Relaxed surfaces of PdSeO3 (P21/m)

Miller indices refer to the conventional cell with roughly a = 3.9 Å, b = 6.4 Å, c = 6.1 Å, beta = 96.4°. A slab's termination, or an adsorbate's site, needn't be the most stable one. Unless it was free, the lattice is the bulk crystal's, which may come from another functional.

A (001) slab (18 O, 6 Pd and 6 Se atoms), relaxed in r2SCAN+rVV10:
30
Lattice="3.8698 0 0 0 6.3848 0 0 0 30.442" pbc="T T F"
Se 1.977 4.789 7.138
O 2.956 3.436 7.36
O 2.956 6.141 7.36
O 1.199 4.789 8.762
Pd 0.033 0.006 9.127
Pd 0.033 3.187 9.127
O 2.729 1.596 9.492
O 0.981 0.251 10.892
O 0.981 2.941 10.892
Se 1.98 1.596 11.14
Se 1.237 4.789 13.214
O 2.237 3.444 13.459
O 2.237 6.133 13.459
O 0.49 4.789 14.862
Pd 3.188 0 15.221
Pd 3.188 3.192 15.221
O 2.016 1.596 15.58
O 0.27 0.252 16.983
O 0.27 2.941 16.983
Se 1.27 1.596 17.228
Se 0.526 4.789 19.302
O 1.526 3.444 19.55
O 1.526 6.133 19.55
O 3.648 4.789 20.95
Pd 2.474 3.198 21.315
Pd 2.474 6.379 21.315
O 1.308 1.596 21.68
O 3.421 0.244 23.082
O 3.421 2.948 23.082
Se 0.53 1.596 23.304
